Relaxed structures from a DFT study of the etch step (*O)3Si(OH) + HF(g) → (*O)2SiF(OH) + *OH (HF breaking the Si-O back bond) on amorphous SiO2 with 2.1 OSiMe3 and 2.1 OH per nm²

They can include metastable forms, forms that only their symmetry keeps from distorting, and reference structures, such as a clean host or a free molecule. Many lattices were held, and may come from another functional. Learned potentials proposed many of the starting structures, and made any amorphous part.

A slab (9 C, 1 F, 37 H, 60 O and 32 Si atoms), relaxed in r2SCAN+rVV10 with the first 34 atoms held:
139
Lattice="12.0481 0 0 -0.1842 12.0409 0 0 0 27.5" pbc="T T F"
H 6.495 8.504 6
H 1.397 2.37 6.221
H 5.891 4.253 6.189
H 11.44 11.547 6.235
O 0.269 11.591 6.618
O 0.771 2.226 6.933
O 8.161 3.645 7.092
H 10.633 4.226 7.212
Si 6.606 3.958 7.436
Si 6.571 8.685 7.449
Si 0.771 0.764 7.654
O 7.192 10.182 7.743
H 2.94 4.14 7.884
Si 9.444 3.98 8.027
O 5.941 2.668 8.148
O 7.549 7.546 8.092
O 5.076 8.57 8.086
O 2.237 0.405 8.21
O 6.488 5.182 8.481
O 9.145 0.083 8.704
O 11.695 0.874 8.784
O 9.067 5.368 8.81
O 3.884 10.753 8.875
O 9.703 2.679 8.951
Si 7.654 6.183 8.968
Si 7.948 10.878 9
Si 3.326 0.06 9.347
Si 10.2 1.178 9.301
Si 4.285 9.267 9.312
O 8.806 9.659 9.647
O 2.968 8.441 9.835
O 6.863 11.426 10.101
O 5.329 9.28 10.562
O 2.308 11.819 10.685
Si 2.988 4.303 9.324
O 3.016 5.902 9.437
Si 5.344 2.53 9.649
O 4.474 1.161 9.664
O 4.346 3.741 9.986
O 1.768 3.629 10.152
O 7.354 6.417 10.533
Si 2.837 7.017 10.558
O 6.547 2.715 10.715
O 10.337 1.103 10.912
O 1.39 6.788 11.247
Si 9.272 9.498 11.19
O 10.757 10.04 11.448
O 11.745 3.259 11.602
O 4.116 7.027 11.579
O 9.051 3.21 11.716
Si 1.311 3.337 11.685
O 9.058 7.987 11.702
Si 7.154 11.487 11.736
Si 10.44 2.374 11.935
Si 7.592 2.524 11.926
Si 7.755 7.057 11.947
Si 4.969 8.378 11.891
O 7.843 0.933 12.004
Si 2.031 0.319 12.139
O 8.294 10.417 12.068
O 2.016 1.954 12.207
O 6.432 7.92 12.444
O 0.339 11.883 12.406
O 1.718 4.61 12.642
Si 1.176 6.154 12.733
Si 11.393 10.681 12.8
O 4.079 9.267 12.902
O 6.106 11.144 12.941
O 8.073 6.018 13.114
O 2.809 11.642 13.239
O 11.723 6.18 13.337
O 7.042 2.977 13.376
O 0.2 9.443 13.397
O 10.628 1.872 13.45
O 1.95 7.26 13.662
H 6.707 8.642 13.837
O 10.259 11.319 13.788
Si 3.411 10.318 13.958
Si 1.153 8.532 14.34
Si 10.054 0.74 14.454
Si 6.125 10.651 14.516
O 8.472 1.097 14.635
O 5.716 1.216 14.603
Si 7.132 2.02 14.695
Si 8.47 6.02 14.706
O 6.766 9.172 14.658
Si 11.337 6.541 14.902
O 9.785 6.963 14.896
O 2.302 9.541 14.854
O 4.576 10.734 14.99
H 4.189 3.764 15.224
O 8.903 4.546 15.163
H 5.32 0.896 15.418
O 0.158 7.845 15.411
H 5.172 5.212 15.522
O 7.249 6.579 15.609
H 7.05 7.53 15.566
H 8.286 4.018 15.701
F 6.898 11.359 15.706
O 11.727 5.297 15.818
O 10.765 0.804 15.888
C 4.653 4.378 16.002
H 10.295 9.674 16.05
O 7.107 2.867 16.081
H 1.012 11.109 16.377
H 0.442 2.519 16.617
H 3.852 4.798 16.62
H 1.955 3.424 16.749
H 8.853 10.379 16.788
C 9.927 10.223 16.921
Si 5.83 3.398 17.048
H 4.294 1.406 17.087
C 0.987 3.245 17.227
Si 10.834 11.826 17.182
C 0.616 11.522 17.31
Si 0.002 4.813 17.366
H 1.353 0.398 17.528
H 1.868 6.421 17.625
H 9.879 3.707 17.75
C 4.996 1.89 17.776
H 10.064 9.573 17.793
H 7.128 5.286 17.933
H 5.724 1.143 18.107
H 0.837 10.798 18.101
H 1.173 2.797 18.209
C 10.428 4.524 18.228
H 9.799 5.42 18.181
C 0.979 6.159 18.206
H 0.384 7.071 18.317
C 6.611 4.429 18.373
H 9.308 0.886 18.59
C 10.377 0.67 18.689
H 4.405 2.179 18.652
H 10.896 1.62 18.845
H 7.332 3.856 18.964
H 5.847 4.816 19.054
H 1.307 5.849 19.204
H 10.567 4.269 19.284
H 10.511 0.061 19.589

A slab (9 C, 1 F, 37 H, 60 O and 32 Si atoms), relaxed in r2SCAN+rVV10 with the first 34 atoms held:
139
Lattice="12.0481 0 0 -0.1842 12.0409 0 0 0 27.5" pbc="T T F"
H 6.495 8.504 6
H 1.397 2.37 6.221
H 5.891 4.253 6.189
H 11.44 11.547 6.235
O 0.269 11.591 6.618
O 0.771 2.226 6.933
O 8.161 3.645 7.092
H 10.633 4.226 7.212
Si 6.606 3.958 7.436
Si 6.571 8.685 7.449
Si 0.771 0.764 7.654
O 7.192 10.182 7.743
H 2.94 4.14 7.884
Si 9.444 3.98 8.027
O 5.941 2.668 8.148
O 7.549 7.546 8.092
O 5.076 8.57 8.086
O 2.237 0.405 8.21
O 6.488 5.182 8.481
O 9.145 0.083 8.704
O 11.695 0.874 8.784
O 9.067 5.368 8.81
O 3.884 10.753 8.875
O 9.703 2.679 8.951
Si 7.654 6.183 8.968
Si 7.948 10.878 9
Si 3.326 0.06 9.347
Si 10.2 1.178 9.301
Si 4.285 9.267 9.312
O 8.806 9.659 9.647
O 2.968 8.441 9.835
O 6.863 11.426 10.101
O 5.329 9.28 10.562
O 2.308 11.819 10.685
Si 3.028 4.291 9.336
O 3.109 5.884 9.501
O 4.503 1.127 9.68
Si 5.388 2.496 9.686
O 4.378 3.702 10
O 1.793 3.604 10.141
O 7.329 6.379 10.544
Si 2.853 7.028 10.582
O 10.317 1.104 10.911
O 6.512 2.588 10.872
O 1.37 6.756 11.191
Si 9.084 9.498 11.242
H 4.841 11.749 11.296
O 11.714 3.261 11.562
O 10.528 10.095 11.583
Si 1.286 3.311 11.659
O 4.065 7.118 11.666
O 9.012 7.957 11.666
Si 6.954 11.484 11.728
O 9.001 3.146 11.822
Si 10.429 2.358 11.942
Si 7.706 7.046 11.962
Si 4.992 8.435 11.964
Si 1.933 0.28 12.118
O 7.908 0.802 12.139
Si 7.585 2.38 12.088
O 7.938 10.259 12.102
O 5.361 11.54 12.079
O 1.944 1.916 12.205
O 0.22 11.873 12.293
O 6.419 7.908 12.501
O 1.696 4.583 12.615
Si 1.124 6.119 12.668
Si 11.349 10.668 12.837
O 4.2 9.322 13.066
O 8.108 6.066 13.177
O 2.583 11.498 13.226
O 11.669 6.104 13.282
O 0.222 9.45 13.367
O 10.679 1.878 13.463
O 7.151 2.742 13.627
O 1.88 7.222 13.609
F 4.796 1.23 13.703
Si 3.353 10.321 14.029
O 10.348 11.312 13.957
O 6.656 11.325 14.063
Si 1.106 8.479 14.319
H 7.534 8.71 14.388
H 7.515 11.577 14.441
Si 5.569 0.179 14.612
Si 10.319 0.771 14.578
Si 8.371 6.641 14.7
O 8.309 8.264 14.747
Si 11.441 6.313 14.909
O 2.302 9.418 14.889
O 8.755 1.027 14.991
H 2.458 3.134 14.996
Si 7.514 2.099 15.088
O 4.308 11.116 15.083
O 9.867 6.252 15.191
H 3.295 5.984 15.336
O 0.048 7.774 15.334
O 6.271 1.195 15.672
H 7.246 5.035 15.693
O 0.162 5.165 15.717
O 7.274 6.005 15.699
O 11.234 0.944 15.883
H 1.196 2.384 15.979
C 2.042 3.076 16.008
O 7.785 3.29 16.127
C 2.902 5.975 16.356
H 1.204 10.72 16.396
H 10.282 10.006 16.507
Si 1.515 4.758 16.596
H 2.616 6.998 16.618
H 2.815 2.653 16.658
H 1.96 0.239 16.988
H 3.727 5.692 17.02
C 1.066 11.469 17.176
Si 11.56 0.059 17.263
C 10.162 10.69 17.354
H 9.119 11.024 17.36
H 10.155 4.024 17.689
Si 7.781 3.393 17.812
H 5.335 3.67 17.938
H 6.147 5.249 17.928
H 9.133 5.438 17.923
H 8.574 1.041 18.002
H 1.343 11 18.126
C 9.281 4.398 18.229
C 6.2 4.227 18.312
H 10.32 10.106 18.267
H 6.854 1.174 18.366
C 1.034 4.772 18.394
C 7.824 1.662 18.496
H 0.2 4.103 18.615
C 11.446 1.21 18.723
H 10.562 1.849 18.714
H 0.737 5.781 18.699
H 0.28 1.857 18.752
H 1.881 4.474 19.021
H 9.506 4.383 19.299
H 6.119 4.27 19.404
H 8.058 1.672 19.565
H 11.433 0.635 19.655

A slab (9 C, 1 F, 37 H, 60 O and 32 Si atoms), relaxed in r2SCAN+rVV10 with the first 34 atoms held:
139
Lattice="12.0481 0 0 -0.1842 12.0409 0 0 0 27.5" pbc="T T F"
H 6.495 8.504 6
H 1.397 2.37 6.221
H 5.891 4.253 6.189
H 11.44 11.547 6.236
O 0.269 11.59 6.618
O 0.771 2.226 6.933
O 8.161 3.645 7.092
H 10.634 4.226 7.212
Si 6.606 3.958 7.436
Si 6.571 8.685 7.449
Si 0.771 0.764 7.654
O 7.192 10.182 7.744
H 2.94 4.14 7.884
Si 9.444 3.98 8.027
O 5.941 2.668 8.148
O 7.549 7.546 8.092
O 5.076 8.57 8.086
O 2.237 0.405 8.21
O 6.488 5.182 8.481
O 9.145 0.083 8.704
O 11.695 0.874 8.784
O 9.067 5.368 8.81
O 3.884 10.753 8.875
O 9.703 2.679 8.951
Si 7.654 6.183 8.968
Si 7.948 10.878 9
Si 3.326 0.06 9.346
Si 10.2 1.178 9.301
Si 4.285 9.267 9.312
O 8.806 9.659 9.647
O 2.968 8.441 9.835
O 6.863 11.426 10.101
O 5.329 9.28 10.562
O 2.308 11.819 10.685
Si 3.027 4.289 9.34
O 3.078 5.886 9.488
O 4.481 1.145 9.655
Si 5.377 2.494 9.671
O 4.388 3.717 10.004
O 1.8 3.607 10.161
O 7.32 6.436 10.526
Si 2.851 7.023 10.582
O 6.55 2.56 10.803
O 10.338 1.101 10.909
O 1.395 6.764 11.246
Si 9.114 9.503 11.243
O 10.573 10.112 11.5
O 11.728 3.25 11.594
O 4.096 7.08 11.636
Si 1.298 3.313 11.68
O 9.01 7.974 11.729
Si 7.033 11.509 11.7
O 9.019 3.144 11.83
H 4.878 11.167 11.829
Si 4.997 8.403 11.946
Si 10.443 2.341 11.961
Si 7.594 2.382 12.036
Si 7.693 7.056 11.964
Si 2.015 0.291 12.149
O 7.97 0.81 12.148
O 7.997 10.294 12.12
O 1.977 1.924 12.22
O 5.563 11.577 12.366
O 0.334 11.814 12.391
O 6.421 7.926 12.523
O 1.704 4.577 12.646
Si 1.16 6.119 12.726
Si 11.37 10.631 12.8
O 4.137 9.337 12.955
O 8.014 5.955 13.086
O 11.7 6.137 13.321
O 0.179 9.342 13.275
O 2.805 11.638 13.259
O 10.693 1.816 13.462
O 7.025 2.716 13.522
O 1.934 7.208 13.671
O 10.317 11.255 13.875
Si 3.397 10.322 14.018
Si 1.113 8.49 14.29
Si 10.247 0.695 14.537
Si 8.347 6.13 14.68
H 4.233 3.428 14.803
O 9.722 6.987 14.821
O 2.227 9.524 14.814
O 6.162 0.644 14.931
O 8.705 1.038 14.929
Si 7.281 1.801 14.855
H 5.226 4.892 14.911
Si 11.264 6.537 14.863
F 6.913 10.213 14.867
H 6.887 7.774 15.105
O 4.387 10.712 15.215
O 8.661 4.723 15.368
O 7.13 6.9 15.432
O 0.098 7.836 15.364
C 4.632 4.179 15.493
Si 5.875 11.204 15.538
H 7.995 4.104 15.712
O 11.591 5.309 15.828
O 11.13 0.775 15.875
H 3.785 4.733 15.911
O 7.047 2.768 16.138
H 10.472 9.68 16.219
H 1.235 10.957 16.749
H 0.508 2.623 16.752
Si 5.658 3.418 16.842
H 9.023 10.505 16.814
H 1.906 3.694 16.886
H 4.362 1.295 17.008
C 10.08 10.306 17.025
O 6.221 11.114 17.114
Si 11.04 11.883 17.257
C 0.952 3.423 17.35
Si 11.863 4.893 17.406
H 1.544 0.444 17.634
H 6.741 5.516 17.564
C 0.796 11.549 17.558
C 4.735 2.048 17.71
H 9.743 3.657 17.685
H 5.676 11.626 17.717
H 1.566 6.607 17.798
H 10.116 9.715 17.947
C 6.267 4.669 18.066
H 3.864 2.455 18.233
C 10.234 4.485 18.203
H 9.559 5.346 18.158
C 0.625 6.327 18.279
H -0.02 7.211 18.274
H 9.435 1.081 18.425
H 1.163 3.03 18.35
H 5.37 1.569 18.465
H 0.941 10.992 18.489
C 10.475 0.82 18.651
H 5.434 5.06 18.659
H 11.019 1.749 18.837
H 6.993 4.226 18.754
H 10.361 4.208 19.254
H 0.841 6.075 19.323
H 10.478 0.236 19.576
